Relaxed structures: P63/mmc WS2(0001) on Fm-3m SnTe(100)

12 cells of WS2(0001) on 5 of SnTe(100), with [11-20] along [001]; the film is strained by +0.0% and −3.7% in the plane and +1.5% along its normal. The learned potential PET-MAD placed the film on the substrate, for up to three pairs of terminations. DFT then relaxed up to 6 Å on each side of the interface, with the rest of the substrate held and the rest of the film rigid, and the same atoms of each slab alone.

The interface (96 S, 35 Sn, 35 Te and 48 W atoms), relaxed in r2SCAN+rVV10:
214
Lattice="4.4811 4.4811 0 -13.4432 8.9622 0 0 0 57.6" pbc="T T F"
Te -2.251 2.232 6.729
Te 2.231 2.232 6.729
Te -6.732 6.713 6.729
Te -2.251 6.714 6.729
Te -6.732 11.195 6.729
Sn 0 0.02 6.833
Sn -4.481 4.501 6.833
Sn 0 4.501 6.833
Sn -8.962 8.982 6.833
Sn -4.481 8.982 6.833
Sn -2.249 2.244 9.751
Sn 2.232 2.244 9.751
Te -4.497 4.472 9.817
Te -0.016 4.472 9.817
Te 4.465 4.472 9.817
Sn -6.73 6.725 9.751
Sn -2.249 6.725 9.751
Te -8.978 8.953 9.817
Te -4.497 8.953 9.817
Sn -6.73 11.206 9.751
Sn 0 0 13.051
Te -2.24 2.24 13.051
Te 2.24 2.241 13.051
Sn -4.481 4.481 13.051
Sn 0 4.481 13.051
Te -6.722 6.722 13.051
Te -2.241 6.722 13.051
Sn -8.962 8.962 13.051
Sn -4.481 8.962 13.051
Te -6.722 11.203 13.051
Te 0 0 16.219
Sn -2.24 2.24 16.219
Sn 2.24 2.241 16.219
Te -4.481 4.481 16.219
Te 0 4.481 16.219
Sn -6.722 6.722 16.219
Sn -2.241 6.722 16.219
Te -8.962 8.962 16.219
Te -4.481 8.962 16.219
Sn -6.722 11.203 16.219
Sn 0 0 19.388
Te -2.24 2.24 19.388
Te 2.24 2.241 19.388
Sn -4.481 4.481 19.388
Sn 0 4.481 19.388
Te -6.722 6.722 19.388
Te -2.241 6.722 19.388
Sn -8.962 8.962 19.388
Sn -4.481 8.962 19.388
Te -6.722 11.203 19.388
Te -4.499 4.5 22.625
Te -0.021 4.502 22.624
Te 4.44 4.481 22.615
Te -8.971 8.993 22.62
Te -4.516 8.965 22.621
Sn -2.235 2.217 22.656
Sn -6.724 6.687 22.657
Sn -2.226 6.704 22.66
Sn -11.209 11.172 22.653
Sn -6.701 11.197 22.656
Te 2.167 2.215 25.642
Te -2.252 2.267 25.646
Sn -4.409 4.401 25.632
Sn 0.018 4.359 25.634
Te -6.773 6.688 25.648
Te -2.243 6.743 25.65
Sn -8.922 8.85 25.626
Sn -13.355 8.911 25.625
Sn -4.403 8.878 25.624
Te -6.701 11.26 25.648
S 0.153 3.152 29.006
S -2.844 3.914 28.994
S -5.843 4.666 29.01
S 2.395 5.382 29.017
S -0.598 6.147 28.997
S -3.61 6.905 29.018
S -12.545 9.126 29.038
S -4.352 9.896 29.043
S -6.584 7.664 29.057
S -9.566 8.394 29.057
S -7.334 10.622 29.074
S -10.291 11.37 29.055
W 1.4 1.909 30.613
W -1.592 2.654 30.583
W -4.578 3.404 30.582
W 3.64 4.149 30.626
W 0.649 4.894 30.591
W -2.338 5.646 30.582
W -5.328 6.389 30.614
W -8.31 7.138 30.637
W -11.301 7.88 30.64
W -3.087 8.63 30.606
W -6.071 9.38 30.649
W -9.06 10.122 30.655
S 0.131 3.169 32.178
S -2.844 3.911 32.165
S -5.825 4.644 32.184
S 2.373 5.415 32.184
S -0.605 6.152 32.168
S -3.583 6.888 32.185
S -6.57 7.633 32.221
S -9.568 8.383 32.229
S -12.557 9.148 32.21
S -4.323 9.876 32.215
S -7.325 10.633 32.237
S -10.325 11.387 32.219
S 1.415 1.89 35.328
S -1.573 2.637 35.328
S -4.56 3.384 35.328
S 3.655 4.131 35.328
S 0.668 4.878 35.328
S -2.32 5.624 35.328
S -5.307 6.371 35.328
S -8.294 7.118 35.328
S -11.282 7.865 35.328
S -3.066 8.612 35.328
S -6.054 9.358 35.328
S -9.041 10.105 35.328
W 0.162 3.143 36.91
W -2.825 3.889 36.91
W -5.812 4.636 36.91
W 2.403 5.383 36.91
W -0.584 6.13 36.91
W -3.572 6.877 36.91
W -6.559 7.624 36.91
W -9.547 8.37 36.91
W -12.534 9.117 36.91
W -4.319 9.864 36.91
W -7.306 10.611 36.91
W -10.293 11.358 36.91
S 1.414 1.891 38.492
S -1.573 2.637 38.492
S -4.561 3.384 38.492
S 3.655 4.131 38.492
S 0.667 4.878 38.492
S -2.32 5.625 38.492
S -5.307 6.372 38.492
S -8.295 7.119 38.492
S -11.282 7.865 38.492
S -3.067 8.612 38.492
S -6.054 9.359 38.492
S -9.042 10.106 38.492
S 0.168 3.137 41.635
S -2.82 3.884 41.635
S -5.807 4.631 41.635
S 2.408 5.378 41.635
S -0.579 6.125 41.635
S -3.566 6.871 41.635
S -6.554 7.618 41.635
S -9.541 8.365 41.635
S -12.528 9.112 41.635
S -4.313 9.859 41.635
S -7.301 10.605 41.635
S -10.288 11.352 41.635
W 1.419 1.884 43.216
W -1.568 2.631 43.216
W -4.556 3.378 43.216
W 3.659 4.125 43.216
W 0.672 4.872 43.216
W -2.315 5.619 43.216
W -5.303 6.365 43.216
W -8.29 7.112 43.216
W -11.277 7.859 43.216
W -3.062 8.606 43.216
W -6.05 9.353 43.216
W -9.037 10.1 43.216
S 0.168 3.137 44.797
S -2.819 3.884 44.797
S -5.807 4.63 44.797
S 2.409 5.377 44.797
S -0.579 6.124 44.797
S -3.566 6.871 44.797
S -6.553 7.618 44.797
S -9.541 8.365 44.797
S -12.528 9.112 44.797
S -4.313 9.858 44.797
S -7.3 10.605 44.797
S -10.288 11.352 44.797
S 1.446 1.857 47.85
S -1.541 2.604 47.85
S -4.529 3.351 47.85
S 3.686 4.098 47.85
S 0.699 4.845 47.85
S -2.288 5.592 47.85
S -5.276 6.338 47.85
S -8.263 7.085 47.85
S -11.25 7.832 47.85
S -3.035 8.579 47.85
S -6.023 9.326 47.85
S -9.01 10.073 47.85
W 0.193 3.11 49.431
W -2.795 3.857 49.431
W -5.782 4.603 49.431
W 2.433 5.35 49.431
W -0.554 6.097 49.431
W -3.542 6.844 49.431
W -6.529 7.591 49.431
W -9.516 8.338 49.431
W -12.504 9.084 49.431
W -4.288 9.831 49.431
W -7.276 10.578 49.431
W -10.263 11.325 49.431
S 1.445 1.859 51.012
S -1.542 2.606 51.012
S -4.53 3.353 51.012
S 3.686 4.1 51.012
S 0.698 4.846 51.012
S -2.289 5.593 51.012
S -5.277 6.34 51.012
S -8.264 7.087 51.012
S -11.251 7.834 51.012
S -3.036 8.581 51.012
S -6.023 9.328 51.012
S -9.011 10.074 51.012

The strained slab of P63/mmc WS2(0001) alone (96 S and 48 W atoms), relaxed in r2SCAN+rVV10:
144
Lattice="4.4811 4.4811 0 -13.4432 8.9622 0 0 0 35.84" pbc="T T F"
S 0.131 3.16 6.942
S -2.857 3.907 6.942
S -5.844 4.653 6.942
S 2.372 5.4 6.942
S -0.616 6.147 6.942
S -3.603 6.894 6.942
S -6.591 7.641 6.942
S -9.578 8.388 6.942
S -12.565 9.135 6.942
S -4.35 9.881 6.942
S -7.337 10.628 6.942
S -10.325 11.375 6.942
W 1.385 1.906 8.525
W -1.602 2.653 8.525
W -4.589 3.399 8.525
W 3.626 4.146 8.525
W 0.639 4.893 8.525
W -2.349 5.64 8.525
W -5.336 6.387 8.525
W -8.323 7.134 8.525
W -11.311 7.88 8.525
W -3.096 8.627 8.525
W -6.083 9.374 8.525
W -9.07 10.121 8.525
S 0.132 3.159 10.109
S -2.855 3.906 10.109
S -5.843 4.653 10.109
S 2.373 5.4 10.108
S -0.615 6.146 10.109
S -3.602 6.893 10.108
S -6.589 7.64 10.109
S -9.577 8.387 10.109
S -12.564 9.134 10.109
S -4.349 9.881 10.109
S -7.337 10.628 10.109
S -10.323 11.374 10.109
S 1.413 1.885 13.185
S -1.575 2.631 13.185
S -4.562 3.378 13.185
S 3.653 4.125 13.185
S 0.666 4.872 13.185
S -2.321 5.619 13.185
S -5.309 6.366 13.185
S -8.296 7.113 13.185
S -11.284 7.859 13.185
S -3.068 8.606 13.185
S -6.056 9.353 13.185
S -9.043 10.1 13.185
W 0.161 3.137 14.767
W -2.827 3.884 14.767
W -5.814 4.631 14.767
W 2.401 5.378 14.767
W -0.586 6.125 14.767
W -3.574 6.871 14.767
W -6.561 7.618 14.767
W -9.548 8.365 14.767
W -12.536 9.112 14.767
W -4.32 9.859 14.767
W -7.308 10.606 14.767
W -10.295 11.352 14.767
S 1.413 1.885 16.349
S -1.575 2.632 16.349
S -4.562 3.379 16.349
S 3.653 4.126 16.349
S 0.666 4.873 16.349
S -2.322 5.619 16.349
S -5.309 6.366 16.349
S -8.296 7.113 16.349
S -11.284 7.86 16.349
S -3.068 8.607 16.349
S -6.056 9.354 16.349
S -9.043 10.101 16.349
S 0.166 3.132 19.492
S -2.821 3.879 19.492
S -5.809 4.625 19.492
S 2.407 5.372 19.492
S -0.581 6.119 19.492
S -3.568 6.866 19.492
S -6.556 7.613 19.492
S -9.543 8.36 19.492
S -12.53 9.107 19.492
S -4.315 9.853 19.492
S -7.302 10.6 19.492
S -10.29 11.347 19.492
W 1.417 1.879 21.073
W -1.57 2.626 21.073
W -4.558 3.373 21.073
W 3.658 4.119 21.073
W 0.67 4.866 21.073
W -2.317 5.613 21.073
W -5.304 6.36 21.073
W -8.292 7.107 21.073
W -11.279 7.854 21.073
W -3.064 8.601 21.073
W -6.051 9.347 21.073
W -9.039 10.094 21.073
S 0.166 3.131 22.654
S -2.821 3.878 22.654
S -5.808 4.625 22.654
S 2.407 5.372 22.654
S -0.58 6.119 22.654
S -3.568 6.866 22.654
S -6.555 7.612 22.654
S -9.543 8.359 22.654
S -12.53 9.106 22.654
S -4.315 9.853 22.654
S -7.302 10.6 22.654
S -10.289 11.347 22.654
S 1.444 1.852 25.707
S -1.543 2.599 25.707
S -4.53 3.346 25.707
S 3.685 4.093 25.707
S 0.697 4.839 25.707
S -2.29 5.586 25.707
S -5.277 6.333 25.707
S -8.265 7.08 25.707
S -11.252 7.827 25.707
S -3.037 8.574 25.707
S -6.024 9.32 25.707
S -9.012 10.067 25.707
W 0.191 3.104 27.288
W -2.796 3.851 27.288
W -5.784 4.598 27.288
W 2.431 5.345 27.288
W -0.556 6.092 27.288
W -3.543 6.838 27.288
W -6.531 7.585 27.288
W -9.518 8.332 27.288
W -12.505 9.079 27.288
W -4.29 9.826 27.288
W -7.278 10.573 27.288
W -10.265 11.319 27.288
S 1.443 1.854 28.869
S -1.544 2.601 28.869
S -4.531 3.347 28.869
S 3.684 4.094 28.869
S 0.696 4.841 28.869
S -2.291 5.588 28.869
S -5.278 6.335 28.869
S -8.266 7.082 28.869
S -11.253 7.828 28.869
S -3.038 8.575 28.869
S -6.025 9.322 28.869
S -9.012 10.069 28.869
